Relaxed point defects in AgInSi2O6 (C2/c)

Each is one defect in a periodic cell, named by the atoms that it adds and removes. Nearby atoms may have rearranged, and its site needn't be the most stable one. Unless it was free, the lattice is the bulk crystal's, which may come from another functional.

In in place of one O atom (Ag8In9O47Si16, charge -2, atomic moments summing to 0.7 μB), loosely relaxed in r2SCAN:
80
Lattice="-9.9896 0 -0.0101 -1.5693 9.2808 5.1516 1.5693 9.2808 -5.1516" pbc="T T T"
O -4.783 8.995 -4.843
Ag -3.288 7.351 -3.936
O -7.103 9.562 -3.925
In -8.709 8.173 -3.839
O -1.726 11.667 -3.812
O -0.362 6.869 -3.652
Si -1.572 10.095 -3.698
Si -5.569 9.364 -3.398
O -0.053 9.737 -3.199
O -7.742 5.144 -2.807
O -2.559 9.4 -2.575
O -0.697 13.852 -2.576
O -5.646 8.135 -2.296
O -3.316 4.184 -1.953
Ag -4.825 11.123 -1.864
O -3.191 13.213 -1.875
O -8.223 8.394 -1.658
O -8.017 11.685 -1.677
Si -1.796 3.895 -1.488
Si -7.571 4.211 -1.457
O -2.985 7.072 -1.497
In -4.664 5.802 -1.374
Si -1.631 13.097 -1.431
In -4.557 14.881 -1.384
Ag 0.234 15.837 -1.415
Si -7.513 13.172 -1.348
Ag 0.051 6.549 -1.213
Si -2.496 8.56 -1.152
In -9.459 10.225 -1.216
Ag -5.018 1.916 -1.069
O -6.004 4.186 -1.121
O -6.226 16.14 -1.132
Si -6.742 8.159 -1.031
O -1.025 11.673 -1.008
O -5.95 13.185 -0.843
O -0.947 8.664 -0.632
O -6.326 6.751 -0.421
O -8.439 4.904 -0.212
O -1.553 4.729 -0.063
O -8.429 13.749 -0.125
O -3.398 0.066 0.006
O -3.438 9.216 0.002
O -1.487 14.024 -0.044
O -6.526 9.299 0.144
O -8.779 16.208 0.586
O -4.009 5.282 0.692
O -3.971 14.551 0.659
O -8.954 9.965 0.843
O -3.853 11.582 0.918
In -8.145 2.519 1.138
Ag -0.826 2.666 1.116
In -5.318 3.465 1.096
Si -2.46 5.404 1.148
O -8.811 7.09 1.135
Si -2.41 14.666 1.144
Si -8.266 14.8 1.128
Ag -0.394 12.092 1.216
In -5.433 12.915 1.227
Si -8.251 5.611 1.302
Ag -5.092 7.383 1.412
Si -7.401 9.997 1.357
Si -3.323 10.15 1.371
O -1.935 6.885 1.466
In -10.405 8.389 1.461
O -6.863 11.468 1.64
O -6.732 14.712 1.65
O -6.729 5.345 1.791
O -1.772 10.028 1.902
O -9.208 4.818 2.438
O -4.253 9.413 2.529
O -2.324 13.82 2.556
O -7.293 9.178 2.796
O -9.72 12.032 3.344
O -9.764 8.76 3.482
O -4.639 7.131 3.734
O -3.094 11.626 3.808
Si -8.239 8.385 3.928
Si -4.08 8.617 3.972
In -11.218 10.542 4.029
O -2.522 8.681 4.438

In in place of one Ag atom (Ag7In9O48Si16, charge +2), loosely relaxed in r2SCAN:
80
Lattice="-9.9896 0 -0.0101 -1.5693 9.2808 5.1516 1.5693 9.2808 -5.1516" pbc="T T T"
O -7.53 10.222 -4.354
Ag -3.829 7.45 -3.871
In 1.165 8.283 -3.864
Si -5.918 10.131 -3.897
Si -1.761 10.123 -3.832
O -0.399 6.912 -3.583
O -5.385 11.585 -3.524
O -0.15 10.208 -3.373
O -5.816 9.187 -2.556
O -2.607 9.417 -2.62
O -0.738 13.629 -2.557
O -0.749 4.54 -2.499
O -3.197 3.934 -1.777
O -8.279 8.645 -1.848
O -8.258 11.727 -1.786
O -3.256 13.267 -1.825
O -3.062 7.012 -1.622
Ag -9.539 6.479 -1.353
Si -7.509 3.828 -1.314
Si -1.649 3.879 -1.3
In -4.629 5.655 -1.31
Si -6.713 8.512 -1.347
Si -2.548 8.481 -1.254
Ag -4.579 11.127 -1.284
Si -7.58 13.142 -1.297
Si -1.719 13.095 -1.306
In -4.61 14.941 -1.29
In 0.3 10.22 -1.191
Ag 0.271 15.763 -1.225
O -6.194 7.039 -1.005
O -6.167 16.308 -0.962
O -1.24 11.616 -0.935
O -0.984 2.471 -0.764
O -5.97 3.975 -0.787
O -6.032 13.216 -0.824
O -0.99 8.538 -0.747
O -8.476 4.404 -0.086
O -3.48 9.143 -0.064
O -8.476 13.851 -0.123
O -6.641 0.151 0.04
O -6.578 9.417 0.029
O -1.545 14.04 0.045
O -3.435 18.468 -0.027
O -1.495 4.655 0.184
O -4.025 5.324 0.755
O -9.048 9.925 0.787
O -4.037 14.57 0.758
O -8.874 6.835 0.915
O -3.852 2.302 0.952
O -3.838 11.535 0.994
O -8.82 16.211 0.982
Si -8.312 5.384 1.242
Si -2.481 14.709 1.24
In -0.447 2.763 1.312
In -5.408 3.667 1.275
Si -2.499 5.39 1.302
Ag -5.408 7.45 1.287
In -0.417 8.216 1.303
Si -3.335 10.049 1.316
Si -7.483 10.056 1.253
Ag -0.412 12.089 1.28
In -5.404 12.905 1.278
Si -8.309 14.724 1.297
O -6.984 11.547 1.555
O -1.958 6.837 1.688
O -6.791 5.321 1.805
O -1.773 9.931 1.791
O -6.755 14.583 1.786
O -9.309 4.581 2.334
O -4.245 9.418 2.54
O -9.241 14.043 2.482
O -7.332 9.162 2.64
O -9.825 8.552 3.33
O -9.573 11.63 3.479
O -4.605 7.038 3.582
Si -8.265 8.494 3.827
In -11.111 10.244 3.767
Ag -6.214 11.13 3.842
Si -4.099 8.517 3.918
O -2.535 8.667 4.42

In in place of one Ag atom (Ag7In9O48Si16, charge +1, atomic moments summing to 0.8 μB), loosely relaxed in r2SCAN:
80
Lattice="-9.9896 0 -0.0101 -1.5693 9.2808 5.1516 1.5693 9.2808 -5.1516" pbc="T T T"
O -7.494 10.059 -4.388
Ag -3.832 7.433 -3.872
In 1.16 8.268 -3.865
Si -5.905 10.085 -3.907
Si -1.769 10.082 -3.828
O -0.408 6.915 -3.582
O -5.394 11.556 -3.552
O -0.179 10.055 -3.348
O -7.684 4.775 -2.636
O -2.656 9.41 -2.622
O -0.766 13.727 -2.558
O -5.79 9.172 -2.541
O -3.239 3.952 -1.818
O -8.267 8.629 -1.833
O -3.257 13.25 -1.823
O -3.072 7.019 -1.62
O -8.141 11.701 -1.648
Si -7.53 3.848 -1.272
Si -1.684 3.879 -1.346
In -4.629 5.648 -1.301
Ag -9.569 6.477 -1.33
Si -6.705 8.504 -1.34
Si -2.553 8.485 -1.253
Ag -4.598 11.127 -1.293
Si -1.706 13.124 -1.329
In -4.61 14.931 -1.296
Ag 0.314 15.757 -1.255
In 0.334 10.247 -1.213
Si -7.551 13.157 -1.249
O -6.189 7.031 -1.001
O -1.202 11.651 -0.959
O -6.166 16.303 -0.973
O -1.101 2.424 -0.935
O -5.978 3.964 -0.776
O -0.994 8.567 -0.758
O -5.996 13.233 -0.779
O -8.467 4.468 -0.051
O -3.485 9.143 -0.062
O -8.475 13.836 -0.072
O -6.588 0.128 0.041
O -6.566 9.407 0.039
O -1.546 14.058 0.032
O -3.455 18.448 -0.042
O -1.551 4.749 0.065
O -4.039 14.585 0.749
O -4.044 5.327 0.752
O -9.043 9.937 0.786
O -8.843 6.876 0.939
O -3.846 2.273 0.967
O -3.842 11.532 0.978
O -8.822 16.205 0.991
Si -2.483 14.716 1.227
In -0.42 2.702 1.294
In -5.405 3.65 1.278
Si -8.309 5.417 1.302
Si -2.497 5.416 1.252
Ag -5.405 7.447 1.283
In -0.412 8.231 1.291
Si -7.478 10.057 1.251
Si -3.336 10.053 1.314
Ag -0.413 12.096 1.285
In -5.404 12.908 1.279
Si -8.318 14.722 1.326
O -1.967 6.871 1.637
O -6.972 11.539 1.574
O -6.763 5.328 1.805
O -1.771 9.936 1.781
O -6.763 14.59 1.804
O -9.253 4.728 2.48
O -4.25 9.413 2.53
O -7.328 9.158 2.634
O -2.328 13.821 2.619
O -9.819 8.57 3.328
O -9.61 11.656 3.519
O -4.616 7.032 3.564
Si -8.259 8.489 3.82
In -1.155 10.253 3.788
Si -4.106 8.507 3.907
Ag -6.203 11.129 3.851
O -2.545 8.636 4.399

In in place of one Si atom (Ag8In9O48Si15, charge -1), loosely relaxed in r2SCAN:
80
Lattice="-9.9896 0 -0.0101 -1.5693 9.2808 5.1516 1.5693 9.2808 -5.1516" pbc="T T T"
O -7.736 9.983 -4.458
Ag -3.971 7.461 -3.893
In 1.14 8.282 -3.896
In -5.821 10.165 -3.911
Si -1.761 10.069 -3.832
O -0.405 6.92 -3.511
O -0.226 9.966 -3.309
O -5.388 11.963 -3.237
O -2.705 9.399 -2.655
O -0.77 4.533 -2.507
O -0.726 13.839 -2.505
O -5.537 8.82 -2.4
O -8.198 8.604 -1.861
O -3.264 4 -1.801
O -3.193 13.309 -1.77
O -3.05 7.022 -1.571
O -8 11.651 -1.585
Si -1.708 3.852 -1.332
In -4.636 5.683 -1.287
Ag -9.572 6.491 -1.3
Si -6.66 8.375 -1.33
Si -2.55 8.51 -1.269
In -9.577 10.293 -1.33
Ag -4.608 11.117 -1.252
Si -7.498 13.129 -1.255
Si -1.646 13.192 -1.29
In -4.628 14.92 -1.264
Ag -9.471 15.788 -1.337
Si -7.51 3.852 -1.227
O -1.23 2.358 -1.06
O -6.264 16.219 -1.056
O -6.34 6.858 -0.878
O -1.111 11.722 -0.949
O -5.948 3.958 -0.766
O -0.989 8.633 -0.785
O -5.971 13.271 -0.703
O -3.459 9.185 -0.064
O -8.462 13.778 -0.068
O -3.402 18.454 -0.059
O -8.428 4.53 -0.046
O -6.511 9.383 -0.023
O -1.528 4.716 0.075
O -1.52 14.091 0.094
O -9.008 9.965 0.712
O -3.994 5.345 0.76
O -4.036 14.618 0.792
O -8.894 6.871 0.949
O -3.849 2.261 0.981
O -3.833 11.55 1.002
O -8.868 16.143 0.987
Si -2.439 5.434 1.249
Si -7.435 10.009 1.17
Ag -10.375 2.792 1.264
In -5.325 3.735 1.317
Si -8.287 5.438 1.33
Ag -5.362 7.455 1.273
In -0.393 8.3 1.257
Si -3.319 10.072 1.323
Ag -10.353 12.063 1.305
In -5.403 12.913 1.321
Si -8.337 14.675 1.316
Si -2.481 14.728 1.273
O -1.936 6.913 1.565
O -6.915 11.462 1.598
O -6.732 5.451 1.813
O -1.755 9.97 1.791
O -6.783 14.589 1.818
O -7.283 8.956 2.416
O -9.208 4.754 2.522
O -4.24 9.387 2.502
O -9.249 13.979 2.506
O -9.765 8.64 3.286
O -4.669 7.024 3.566
O -9.598 11.648 3.629
Si -8.183 8.453 3.698
In -1.213 10.27 3.839
Si -4.107 8.481 3.884
Ag -6.284 11.091 3.874
O -2.541 8.503 4.311
O -7.781 9.434 4.924

One Ag vacancy (Ag15In16O96Si32, charge -1), relaxed in r2SCAN:
159
Lattice="11.5589 0 -5.1415 8.4204 -9.2808 5.1617 -8.4204 -9.2808 -5.1617" pbc="T T T"
O 4.116 -8.631 -9.53
In 2.746 -10.271 -9.015
O 1.377 -8.631 -8.5
O -1.111 -9.158 -7.79
O 5.815 -9.414 -7.666
O 8.315 -14.581 -6.968
O 3.33 -9.979 -6.956
O 8.321 -5.324 -6.958
O 8.509 -11.529 -6.747
O 3.608 -6.961 -6.629
Si 4.887 -10.076 -6.474
In 1.996 -8.23 -6.505
In 6.968 -12.925 -6.43
Ag 1.96 -12.067 -6.442
Si -0.952 -10.054 -6.409
Si 9.029 -10.061 -6.393
Ag 6.93 -7.435 -6.424
Si 4.035 -5.454 -6.403
In 6.944 -3.643 -6.438
O 5.411 -11.55 -6.129
O 0.401 -6.905 -6.131
O 5.591 -14.606 -5.911
O 0.604 -9.944 -5.93
O 5.597 -5.299 -5.901
O 3.107 -14.049 -5.204
O -1.88 -9.4 -5.207
O 8.104 -9.404 -5.194
O 3.114 -4.764 -5.202
O 10.03 -13.836 -5.1
O -4.955 -9.157 -5.1
O 5.036 -9.186 -5.084
O 10.019 -4.53 -5.089
O 7.552 -13.266 -4.381
O 2.542 -8.607 -4.406
O 12.529 -8.616 -4.38
O 7.538 -3.965 -4.382
O 7.713 -16.319 -4.172
O 2.735 -11.673 -4.171
O -2.262 -7.024 -4.173
O 7.726 -7.031 -4.154
O 12.714 -2.394 -4.158
O 12.712 -11.694 -4.138
In 6.179 -14.93 -3.86
Si 9.125 -13.187 -3.903
Si -0.892 -13.141 -3.898
Ag -3.826 -11.124 -3.867
Ag 6.191 -11.144 -3.86
In 1.184 -10.274 -3.889
In 11.166 -10.309 -3.853
Si -5.9 -8.505 -3.904
Si 4.095 -8.502 -3.914
Ag 1.201 -6.501 -3.88
Ag 11.166 -6.497 -3.854
In 6.166 -5.643 -3.859
Si 9.095 -3.862 -3.896
Ag 6.18 -1.842 -3.859
Si 8.254 -17.783 -3.821
Si 13.208 -13.185 -3.803
Si 3.252 -13.146 -3.824
Si -1.743 -8.496 -3.827
Si 8.244 -8.505 -3.811
Si 3.245 -3.859 -3.827
Si 13.237 -3.862 -3.811
O 4.614 -16.305 -3.556
O -0.365 -11.668 -3.56
O 9.622 -11.696 -3.569
O -5.357 -7.042 -3.553
O 4.628 -7.039 -3.537
O 9.619 -2.395 -3.549
O 4.81 -13.25 -3.337
O -0.187 -8.603 -3.338
O 9.802 -8.616 -3.327
O 4.802 -3.958 -3.33
O 2.328 -13.807 -2.632
O 12.302 -13.834 -2.606
O -2.669 -9.156 -2.631
O 7.324 -9.169 -2.613
O 2.324 -4.523 -2.626
O 12.312 -4.53 -2.618
O -0.761 -14.045 -2.523
O 9.23 -14.042 -2.497
O 4.233 -9.409 -2.529
O 14.228 -9.404 -2.512
O -0.753 -4.769 -2.522
O 9.237 -4.767 -2.515
O 6.747 -14.609 -1.802
O 1.753 -9.967 -1.822
O 11.746 -9.959 -1.802
O 6.751 -5.314 -1.808
O 1.947 -16.181 -1.6
O 6.938 -11.541 -1.579
O 16.921 -11.548 -1.576
O 1.946 -6.898 -1.59
O 11.933 -6.901 -1.584
O 6.943 -2.249 -1.587
Ag 5.387 -16.721 -1.284
Si -1.683 -14.736 -1.323
Si 8.31 -14.712 -1.32
In 5.386 -12.929 -1.282
Ag 0.385 -12.097 -1.277
Ag 10.388 -12.098 -1.287
Si 3.31 -10.071 -1.335
Si 13.302 -10.062 -1.314
In 0.394 -8.287 -1.289
In 10.379 -8.288 -1.276
Ag 5.387 -7.446 -1.283
Ag 15.401 -7.435 -1.282
Si -1.682 -5.43 -1.33
Si 8.308 -5.425 -1.321
In 5.387 -3.63 -1.282
Ag 0.391 -2.786 -1.284
Si 3.306 -0.774 -1.318
Si 2.462 -14.709 -1.247
Si 7.463 -10.071 -1.229
Si 17.445 -10.073 -1.232
Si 2.464 -5.424 -1.245
Si 12.455 -5.429 -1.235
O -1.257 -16.244 -1.098
O 3.835 -11.541 -0.985
O 13.823 -11.529 -0.959
O -1.161 -6.901 -0.981
O 8.826 -6.898 -0.976
O 3.83 -2.249 -0.977
O 4.025 -14.61 -0.764
O -0.973 -9.958 -0.763
O 4.021 -5.314 -0.758
O 9.02 -9.967 -0.743
O 1.544 -14.042 -0.067
O 6.54 -9.409 -0.035
O 16.517 -9.409 -0.041
O 3.449 -9.169 0.048
O 1.536 -4.767 -0.05
O 8.445 -13.813 0.068
O 13.441 -9.155 0.064
O 8.448 -4.523 0.061
O 5.963 -13.251 0.772
O 10.96 -8.604 0.773
O 5.971 -3.959 0.766
O 11.138 -11.667 0.995
O 6.145 -7.039 0.971
Si 2.528 -8.505 1.246
In 4.593 -14.93 1.294
Si 7.522 -13.149 1.258
Ag 4.585 -11.144 1.295
In 9.588 -10.275 1.324
Si 6.678 -8.501 1.349
Si 12.516 -8.497 1.261
Ag 9.572 -6.5 1.313
In 4.606 -5.643 1.293
O 8.04 -11.676 1.604
O 3.047 -7.032 1.588
O 3.221 -13.265 1.816
O 8.231 -8.608 1.842
O 3.235 -3.966 1.817
O 5.736 -9.185 2.518
O 12.654 -9.4 2.642
O 10.17 -9.944 3.365
In 8.779 -8.23 3.94
O 7.443 -9.978 4.391
